Relaxed surfaces of Sc4GeN3 (P63/mmc)

Miller indices refer to the conventional cell with roughly a = 3.2 Å, c = 23.9 Å. A slab's termination, or an adsorbate's site, needn't be the most stable one. Unless it was free, the lattice is the bulk crystal's, which may come from another functional.

A (10-10) slab (6 Ge, 18 N and 24 Sc atoms), relaxed in RPBE with the first 32 atoms held:
48
Lattice="3.2448 0 0 0 24.1884 0 0 0 28.0138" pbc="T T F"
N 0 0 11.197
N 0 12.094 11.197
Sc 0 15.912 11.197
Sc 0 20.37 11.197
Sc 1.622 1.271 12.133
Sc 1.622 10.824 12.133
N 1.622 14.766 12.133
N 1.622 21.517 12.133
N 0 2.672 13.07
N 0 9.423 13.07
Sc 0 13.365 13.07
Ge 0 18.141 13.07
Sc 0 22.918 13.07
N 1.622 0 14.007
Sc 1.622 3.818 14.007
Sc 1.622 8.276 14.007
N 1.622 12.094 14.007
Sc 1.622 15.912 14.007
Sc 1.622 20.37 14.007
Sc 0 1.271 14.944
Ge 0 6.047 14.944
Sc 0 10.824 14.944
N 0 14.766 14.944
N 0 21.517 14.944
N 1.622 2.672 15.88
N 1.622 9.423 15.88
Sc 1.622 13.365 15.88
Sc 1.622 22.918 15.88
N 0 0 16.817
Sc 0 3.818 16.817
Sc 0 8.276 16.817
N 0 12.094 16.817
Ge 0 18.141 7.722
Sc 1.622 15.825 8.444
Sc 1.622 20.458 8.444
N 0 14.727 9.323
N 0 21.556 9.323
Ge 1.622 18.141 10.1
Sc 1.622 13.373 10.381
Sc 1.622 22.909 10.381
Sc 1.622 1.279 17.633
Sc 1.622 10.815 17.633
Ge 1.622 6.047 17.913
N 0 2.633 18.691
N 0 9.462 18.691
Sc 1.622 3.73 19.57
Sc 1.622 8.364 19.57
Ge 0 6.047 20.291

A (10-10) slab with N added as an adsorbate (12 Ge, 37 N and 48 Sc atoms), relaxed in RPBE with the first 80 atoms held:
97
Lattice="6.4896 0 0 0 24.1884 0 0 0 28.0138" pbc="T T F"
Ge 0 18.141 6.472
Ge 3.245 18.141 6.472
Sc 1.622 15.825 7.194
Sc 4.867 15.825 7.194
Sc 1.622 20.458 7.194
Sc 4.867 20.458 7.194
N 0 14.727 8.073
N 3.245 14.727 8.073
N 0 21.556 8.073
N 3.245 21.556 8.073
Ge 1.622 18.141 8.85
Ge 4.867 18.141 8.85
Sc 1.622 13.373 9.131
Sc 4.867 13.373 9.131
Sc 1.622 22.909 9.131
Sc 4.867 22.909 9.131
N 0 0 9.947
N 3.245 0 9.947
N 0 12.094 9.947
N 3.245 12.094 9.947
Sc 0 15.912 9.947
Sc 3.245 15.912 9.947
Sc 0 20.37 9.947
Sc 3.245 20.37 9.947
Sc 1.622 1.271 10.883
Sc 4.867 1.271 10.883
Sc 1.622 10.824 10.883
Sc 4.867 10.824 10.883
N 1.622 14.766 10.883
N 4.867 14.766 10.883
N 1.622 21.517 10.883
N 4.867 21.517 10.883
N 0 2.672 11.82
N 3.245 2.672 11.82
N 0 9.423 11.82
N 3.245 9.423 11.82
Sc 0 13.365 11.82
Sc 3.245 13.365 11.82
Ge 0 18.141 11.82
Ge 3.245 18.141 11.82
Sc 0 22.918 11.82
Sc 3.245 22.918 11.82
N 1.622 0 12.757
N 4.867 0 12.757
Sc 1.622 3.818 12.757
Sc 4.867 3.818 12.757
Sc 1.622 8.276 12.757
Sc 4.867 8.276 12.757
N 1.622 12.094 12.757
N 4.867 12.094 12.757
Sc 1.622 15.912 12.757
Sc 4.867 15.912 12.757
Sc 1.622 20.37 12.757
Sc 4.867 20.37 12.757
Sc 0 1.271 13.694
Sc 3.245 1.271 13.694
Ge 0 6.047 13.694
Ge 3.245 6.047 13.694
Sc 0 10.824 13.694
Sc 3.245 10.824 13.694
N 0 14.766 13.694
N 3.245 14.766 13.694
N 0 21.517 13.694
N 3.245 21.517 13.694
N 1.622 2.672 14.63
N 4.867 2.672 14.63
N 1.622 9.423 14.63
N 4.867 9.423 14.63
Sc 1.622 13.365 14.63
Sc 4.867 13.365 14.63
Sc 1.622 22.918 14.63
Sc 4.867 22.918 14.63
N 0 0 15.567
N 3.245 0 15.567
Sc 0 3.818 15.567
Sc 3.245 3.818 15.567
Sc 0 8.276 15.567
Sc 3.245 8.276 15.567
N 0 12.094 15.567
N 3.245 12.094 15.567
Sc 1.633 1.295 16.405
Sc 4.857 1.295 16.405
Sc 1.623 10.816 16.382
Sc 4.867 10.816 16.382
Ge 1.552 6.06 16.685
Ge 4.938 6.06 16.685
N 0 2.626 17.331
N 3.245 2.59 17.401
N 0 9.468 17.443
N 3.245 9.492 17.443
Sc 1.64 8.377 18.298
Sc 4.85 8.377 18.298
Sc 1.537 3.738 18.413
Sc 4.952 3.738 18.413
Ge 3.245 6.091 18.956
Ge 0 6.18 19.268
N 0 4.375 19.664

A (10-10) slab with N added as an adsorbate (12 Ge, 37 N and 48 Sc atoms), relaxed in RPBE with the first 80 atoms held:
97
Lattice="6.4896 0 0 0 24.1884 0 0 0 28.0138" pbc="T T F"
Ge 0 18.141 6.472
Ge 3.245 18.141 6.472
Sc 1.622 15.825 7.194
Sc 4.867 15.825 7.194
Sc 1.622 20.458 7.194
Sc 4.867 20.458 7.194
N 0 14.727 8.073
N 3.245 14.727 8.073
N 0 21.556 8.073
N 3.245 21.556 8.073
Ge 1.622 18.141 8.85
Ge 4.867 18.141 8.85
Sc 1.622 13.373 9.131
Sc 4.867 13.373 9.131
Sc 1.622 22.909 9.131
Sc 4.867 22.909 9.131
N 0 0 9.947
N 3.245 0 9.947
N 0 12.094 9.947
N 3.245 12.094 9.947
Sc 0 15.912 9.947
Sc 3.245 15.912 9.947
Sc 0 20.37 9.947
Sc 3.245 20.37 9.947
Sc 1.622 1.271 10.883
Sc 4.867 1.271 10.883
Sc 1.622 10.824 10.883
Sc 4.867 10.824 10.883
N 1.622 14.766 10.883
N 4.867 14.766 10.883
N 1.622 21.517 10.883
N 4.867 21.517 10.883
N 0 2.672 11.82
N 3.245 2.672 11.82
N 0 9.423 11.82
N 3.245 9.423 11.82
Sc 0 13.365 11.82
Sc 3.245 13.365 11.82
Ge 0 18.141 11.82
Ge 3.245 18.141 11.82
Sc 0 22.918 11.82
Sc 3.245 22.918 11.82
N 1.622 0 12.757
N 4.867 0 12.757
Sc 1.622 3.818 12.757
Sc 4.867 3.818 12.757
Sc 1.622 8.276 12.757
Sc 4.867 8.276 12.757
N 1.622 12.094 12.757
N 4.867 12.094 12.757
Sc 1.622 15.912 12.757
Sc 4.867 15.912 12.757
Sc 1.622 20.37 12.757
Sc 4.867 20.37 12.757
Sc 0 1.271 13.694
Sc 3.245 1.271 13.694
Ge 0 6.047 13.694
Ge 3.245 6.047 13.694
Sc 0 10.824 13.694
Sc 3.245 10.824 13.694
N 0 14.766 13.694
N 3.245 14.766 13.694
N 0 21.517 13.694
N 3.245 21.517 13.694
N 1.622 2.672 14.63
N 4.867 2.672 14.63
N 1.622 9.423 14.63
N 4.867 9.423 14.63
Sc 1.622 13.365 14.63
Sc 4.867 13.365 14.63
Sc 1.622 22.918 14.63
Sc 4.867 22.918 14.63
N 0 0 15.567
N 3.245 0 15.567
Sc 0 3.818 15.567
Sc 3.245 3.818 15.567
Sc 0 8.276 15.567
Sc 3.245 8.276 15.567
N 0 12.094 15.567
N 3.245 12.094 15.567
N 1.622 18.141 12.997
Sc 1.622 1.28 16.382
Sc 4.867 1.281 16.383
Sc 1.622 10.814 16.382
Sc 4.867 10.813 16.383
Ge 1.622 6.047 16.662
Ge 4.867 6.047 16.666
N 0 2.631 17.439
N 3.244 2.631 17.439
N 0 9.463 17.439
N 3.244 9.463 17.439
Sc 1.622 3.73 18.315
Sc 4.867 3.731 18.315
Sc 1.622 8.364 18.315
Sc 4.867 8.363 18.315
Ge 0 6.047 19.035
Ge 3.245 6.047 19.035

A (10-10) slab with H added as an adsorbate (12 Ge, 1 H, 36 N and 48 Sc atoms), relaxed in RPBE with the first 80 atoms held:
97
Lattice="6.4896 0 0 0 24.1884 0 0 0 28.0138" pbc="T T F"
Ge 0 18.141 6.472
Ge 3.245 18.141 6.472
Sc 1.622 15.825 7.194
Sc 4.867 15.825 7.194
Sc 1.622 20.458 7.194
Sc 4.867 20.458 7.194
N 0 14.727 8.073
N 3.245 14.727 8.073
N 0 21.556 8.073
N 3.245 21.556 8.073
Ge 1.622 18.141 8.85
Ge 4.867 18.141 8.85
Sc 1.622 13.373 9.131
Sc 4.867 13.373 9.131
Sc 1.622 22.909 9.131
Sc 4.867 22.909 9.131
N 0 0 9.947
N 3.245 0 9.947
N 0 12.094 9.947
N 3.245 12.094 9.947
Sc 0 15.912 9.947
Sc 3.245 15.912 9.947
Sc 0 20.37 9.947
Sc 3.245 20.37 9.947
Sc 1.622 1.271 10.883
Sc 4.867 1.271 10.883
Sc 1.622 10.824 10.883
Sc 4.867 10.824 10.883
N 1.622 14.766 10.883
N 4.867 14.766 10.883
N 1.622 21.517 10.883
N 4.867 21.517 10.883
N 0 2.672 11.82
N 3.245 2.672 11.82
N 0 9.423 11.82
N 3.245 9.423 11.82
Sc 0 13.365 11.82
Sc 3.245 13.365 11.82
Ge 0 18.141 11.82
Ge 3.245 18.141 11.82
Sc 0 22.918 11.82
Sc 3.245 22.918 11.82
N 1.622 0 12.757
N 4.867 0 12.757
Sc 1.622 3.818 12.757
Sc 4.867 3.818 12.757
Sc 1.622 8.276 12.757
Sc 4.867 8.276 12.757
N 1.622 12.094 12.757
N 4.867 12.094 12.757
Sc 1.622 15.912 12.757
Sc 4.867 15.912 12.757
Sc 1.622 20.37 12.757
Sc 4.867 20.37 12.757
Sc 0 1.271 13.694
Sc 3.245 1.271 13.694
Ge 0 6.047 13.694
Ge 3.245 6.047 13.694
Sc 0 10.824 13.694
Sc 3.245 10.824 13.694
N 0 14.766 13.694
N 3.245 14.766 13.694
N 0 21.517 13.694
N 3.245 21.517 13.694
N 1.622 2.672 14.63
N 4.867 2.672 14.63
N 1.622 9.423 14.63
N 4.867 9.423 14.63
Sc 1.622 13.365 14.63
Sc 4.867 13.365 14.63
Sc 1.622 22.918 14.63
Sc 4.867 22.918 14.63
N 0 0 15.567
N 3.245 0 15.567
Sc 0 3.818 15.567
Sc 3.245 3.818 15.567
Sc 0 8.276 15.567
Sc 3.245 8.276 15.567
N 0 12.094 15.567
N 3.245 12.094 15.567
Sc 1.628 1.286 16.393
Sc 4.862 1.286 16.393
Sc 1.621 10.815 16.384
Sc 4.868 10.816 16.383
Ge 1.662 6.033 16.711
Ge 4.824 6.033 16.709
N 6.488 2.62 17.3
N -0.001 9.486 17.432
N 3.244 9.478 17.427
N 3.242 2.601 17.459
Sc 1.622 8.374 18.306
Sc 4.865 8.375 18.306
Sc 1.522 3.636 18.454
Sc 4.964 3.635 18.455
Ge 6.487 6.098 18.939
Ge 3.244 6.039 19.063
H 6.487 3.143 19.802

A (10-10) slab with OH added as an adsorbate (12 Ge, 1 H, 36 N, 1 O and 48 Sc atoms), relaxed in RPBE with the first 80 atoms held:
98
Lattice="6.4896 0 0 0 24.1884 0 0 0 28.0138" pbc="T T F"
Ge 0 18.141 6.472
Ge 3.245 18.141 6.472
Sc 1.622 15.825 7.194
Sc 4.867 15.825 7.194
Sc 1.622 20.458 7.194
Sc 4.867 20.458 7.194
N 0 14.727 8.073
N 3.245 14.727 8.073
N 0 21.556 8.073
N 3.245 21.556 8.073
Ge 1.622 18.141 8.85
Ge 4.867 18.141 8.85
Sc 1.622 13.373 9.131
Sc 4.867 13.373 9.131
Sc 1.622 22.909 9.131
Sc 4.867 22.909 9.131
N 0 0 9.947
N 3.245 0 9.947
N 0 12.094 9.947
N 3.245 12.094 9.947
Sc 0 15.912 9.947
Sc 3.245 15.912 9.947
Sc 0 20.37 9.947
Sc 3.245 20.37 9.947
Sc 1.622 1.271 10.883
Sc 4.867 1.271 10.883
Sc 1.622 10.824 10.883
Sc 4.867 10.824 10.883
N 1.622 14.766 10.883
N 4.867 14.766 10.883
N 1.622 21.517 10.883
N 4.867 21.517 10.883
N 0 2.672 11.82
N 3.245 2.672 11.82
N 0 9.423 11.82
N 3.245 9.423 11.82
Sc 0 13.365 11.82
Sc 3.245 13.365 11.82
Ge 0 18.141 11.82
Ge 3.245 18.141 11.82
Sc 0 22.918 11.82
Sc 3.245 22.918 11.82
N 1.622 0 12.757
N 4.867 0 12.757
Sc 1.622 3.818 12.757
Sc 4.867 3.818 12.757
Sc 1.622 8.276 12.757
Sc 4.867 8.276 12.757
N 1.622 12.094 12.757
N 4.867 12.094 12.757
Sc 1.622 15.912 12.757
Sc 4.867 15.912 12.757
Sc 1.622 20.37 12.757
Sc 4.867 20.37 12.757
Sc 0 1.271 13.694
Sc 3.245 1.271 13.694
Ge 0 6.047 13.694
Ge 3.245 6.047 13.694
Sc 0 10.824 13.694
Sc 3.245 10.824 13.694
N 0 14.766 13.694
N 3.245 14.766 13.694
N 0 21.517 13.694
N 3.245 21.517 13.694
N 1.622 2.672 14.63
N 4.867 2.672 14.63
N 1.622 9.423 14.63
N 4.867 9.423 14.63
Sc 1.622 13.365 14.63
Sc 4.867 13.365 14.63
Sc 1.622 22.918 14.63
Sc 4.867 22.918 14.63
N 0 0 15.567
N 3.245 0 15.567
Sc 0 3.818 15.567
Sc 3.245 3.818 15.567
Sc 0 8.276 15.567
Sc 3.245 8.276 15.567
N 0 12.094 15.567
N 3.245 12.094 15.567
Sc 1.628 1.284 16.391
Sc 4.862 1.284 16.391
Sc 1.621 10.815 16.383
Sc 4.868 10.815 16.383
Ge 1.689 6.031 16.71
Ge 4.802 6.031 16.709
N 0 2.617 17.286
N 0 9.483 17.43
N 3.245 9.48 17.428
N 3.245 2.598 17.464
Sc 1.626 8.372 18.302
Sc 4.864 8.372 18.302
Sc 1.516 3.602 18.482
Sc 4.975 3.601 18.483
Ge 6.489 6.105 18.914
Ge 3.245 6.028 19.078
O 0 2.966 19.95
H 0 3.472 20.779

A (10-10) slab with OH added as an adsorbate (12 Ge, 1 H, 36 N, 1 O and 48 Sc atoms), relaxed in RPBE with the first 80 atoms held:
98
Lattice="6.4896 0 0 0 24.1884 0 0 0 28.0138" pbc="T T F"
Ge 0 18.141 6.472
Ge 3.245 18.141 6.472
Sc 1.622 15.825 7.194
Sc 4.867 15.825 7.194
Sc 1.622 20.458 7.194
Sc 4.867 20.458 7.194
N 0 14.727 8.073
N 3.245 14.727 8.073
N 0 21.556 8.073
N 3.245 21.556 8.073
Ge 1.622 18.141 8.85
Ge 4.867 18.141 8.85
Sc 1.622 13.373 9.131
Sc 4.867 13.373 9.131
Sc 1.622 22.909 9.131
Sc 4.867 22.909 9.131
N 0 0 9.947
N 3.245 0 9.947
N 0 12.094 9.947
N 3.245 12.094 9.947
Sc 0 15.912 9.947
Sc 3.245 15.912 9.947
Sc 0 20.37 9.947
Sc 3.245 20.37 9.947
Sc 1.622 1.271 10.883
Sc 4.867 1.271 10.883
Sc 1.622 10.824 10.883
Sc 4.867 10.824 10.883
N 1.622 14.766 10.883
N 4.867 14.766 10.883
N 1.622 21.517 10.883
N 4.867 21.517 10.883
N 0 2.672 11.82
N 3.245 2.672 11.82
N 0 9.423 11.82
N 3.245 9.423 11.82
Sc 0 13.365 11.82
Sc 3.245 13.365 11.82
Ge 0 18.141 11.82
Ge 3.245 18.141 11.82
Sc 0 22.918 11.82
Sc 3.245 22.918 11.82
N 1.622 0 12.757
N 4.867 0 12.757
Sc 1.622 3.818 12.757
Sc 4.867 3.818 12.757
Sc 1.622 8.276 12.757
Sc 4.867 8.276 12.757
N 1.622 12.094 12.757
N 4.867 12.094 12.757
Sc 1.622 15.912 12.757
Sc 4.867 15.912 12.757
Sc 1.622 20.37 12.757
Sc 4.867 20.37 12.757
Sc 0 1.271 13.694
Sc 3.245 1.271 13.694
Ge 0 6.047 13.694
Ge 3.245 6.047 13.694
Sc 0 10.824 13.694
Sc 3.245 10.824 13.694
N 0 14.766 13.694
N 3.245 14.766 13.694
N 0 21.517 13.694
N 3.245 21.517 13.694
N 1.622 2.672 14.63
N 4.867 2.672 14.63
N 1.622 9.423 14.63
N 4.867 9.423 14.63
Sc 1.622 13.365 14.63
Sc 4.867 13.365 14.63
Sc 1.622 22.918 14.63
Sc 4.867 22.918 14.63
N 0 0 15.567
N 3.245 0 15.567
Sc 0 3.818 15.567
Sc 3.245 3.818 15.567
Sc 0 8.276 15.567
Sc 3.245 8.276 15.567
N 0 12.094 15.567
N 3.245 12.094 15.567
Sc 1.622 1.279 16.391
Sc 4.867 1.282 16.39
Sc 1.622 10.812 16.386
Sc 4.867 10.817 16.382
Ge 1.622 6.029 16.703
Ge 4.867 6.049 16.685
N 3.277 2.627 17.381
N 6.458 2.627 17.381
N 0.003 9.476 17.431
N 3.242 9.476 17.431
Sc 4.867 3.67 18.342
Sc 1.622 8.355 18.305
Sc 4.867 8.377 18.303
Sc 1.622 3.59 18.541
Ge 3.287 6.058 19.01
Ge 6.448 6.058 19.01
O 1.622 2.73 20.278
H 1.622 2.988 21.207
